Relaxed crystal structures

Ga10Ge2O19 (Cmc21), relaxed in r2SCAN:
{"group": "Cmc2_1", "cell": {"a": 6.144, "b": 31.135, "c": 7.913}, "sites": [["Ga", "4a", 0, 0.0239, 0], ["Ga", "4a", 0, 0.1, 0.3449], ["Ga", "4a", 0, 0.2822, 0.0221], ["Ga", "4a", 0, 0.3594, 0.3832], ["Ga", "4a", 0, 0.3981, 0.8402], ["Ga", "4a", 0, 0.468, 0.5221], ["Ga", "8b", 0.2423, 0.4415, 0.1719], ["Ga", "8b", 0.2505, 0.3109, 0.7], ["Ge", "4a", 0, 0.1201, 0.9624], ["Ge", "4a", 0, 0.2577, 0.3799], ["O", "4a", 0, 0.0258, 0.6127], ["O", "4a", 0, 0.0785, 0.1197], ["O", "4a", 0, 0.0992, 0.7602], ["O", "4a", 0, 0.1565, 0.2793], ["O", "4a", 0, 0.2293, 0.1458], ["O", "4a", 0, 0.2831, 0.5839], ["O", "4a", 0, 0.3059, 0.2459], ["O", "4a", 0, 0.3367, 0.8282], ["O", "4a", 0, 0.4029, 0.2378], ["O", "4a", 0, 0.4151, 0.6222], ["O", "4a", 0, 0.4778, 0.1079], ["O", "8b", 0.2339, 0.1533, 0.9903], ["O", "8b", 0.25, 0.087, 0.4515], ["O", "8b", 0.2521, 0.2722, 0.8981], ["O", "8b", 0.2465, 0.4684, 0.3906]]}

Al10Sn2O19 (Cmc21), relaxed in HSE06:
{"group": "Cmc2_1", "cell": {"a": 5.926, "b": 31.004, "c": 7.876}, "sites": [["Al", "4a", 0, 0.022, 0], ["Al", "4a", 0, 0.0956, 0.3489], ["Al", "4a", 0, 0.2777, 0.031], ["Al", "4a", 0, 0.3556, 0.3514], ["Al", "4a", 0, 0.4041, 0.8398], ["Al", "4a", 0, 0.4727, 0.5105], ["Al", "8b", 0.2444, 0.4408, 0.1699], ["Al", "8b", 0.2363, 0.3169, 0.6978], ["Sn", "4a", 0, 0.1167, 0.9776], ["Sn", "4a", 0, 0.2547, 0.3882], ["O", "4a", 0, 0.027, 0.5987], ["O", "4a", 0, 0.0688, 0.1445], ["O", "4a", 0, 0.0967, 0.7468], ["O", "4a", 0, 0.1492, 0.2468], ["O", "4a", 0, 0.2259, 0.1377], ["O", "4a", 0, 0.2804, 0.613], ["O", "4a", 0, 0.3059, 0.228], ["O", "4a", 0, 0.3477, 0.7854], ["O", "4a", 0, 0.4033, 0.2463], ["O", "4a", 0, 0.4307, 0.6521], ["O", "4a", 0, 0.4748, 0.0971], ["O", "8b", 0.2618, 0.1561, 0.9815], ["O", "8b", 0.2498, 0.0895, 0.4578], ["O", "8b", 0.2386, 0.2834, 0.9041], ["O", "8b", 0.2516, 0.4674, 0.3879]]}

Ga10Sn2O19 (Cmc21), relaxed in HSE06:
{"group": "Cmc2_1", "cell": {"a": 6.175, "b": 31.997, "c": 8.104}, "sites": [["Ga", "4a", 0, 0.0214, 0], ["Ga", "4a", 0, 0.0954, 0.3517], ["Ga", "4a", 0, 0.2775, 0.0329], ["Ga", "4a", 0, 0.3562, 0.3579], ["Ga", "4a", 0, 0.4035, 0.8406], ["Ga", "4a", 0, 0.4727, 0.5176], ["Ga", "8b", 0.2452, 0.4407, 0.1762], ["Ga", "8b", 0.237, 0.316, 0.6996], ["Sn", "4a", 0, 0.1185, 0.9838], ["Sn", "4a", 0, 0.2544, 0.3902], ["O", "4a", 0, 0.028, 0.6031], ["O", "4a", 0, 0.0705, 0.1396], ["O", "4a", 0, 0.0962, 0.7615], ["O", "4a", 0, 0.1491, 0.2422], ["O", "4a", 0, 0.226, 0.1486], ["O", "4a", 0, 0.2799, 0.6094], ["O", "4a", 0, 0.3044, 0.2379], ["O", "4a", 0, 0.3454, 0.7944], ["O", "4a", 0, 0.4037, 0.2472], ["O", "4a", 0, 0.4257, 0.6398], ["O", "4a", 0, 0.4742, 0.1021], ["O", "8b", 0.2554, 0.1561, 0.9825], ["O", "8b", 0.2502, 0.09, 0.4619], ["O", "8b", 0.2433, 0.2818, 0.9074], ["O", "8b", 0.2487, 0.4694, 0.3893]]}
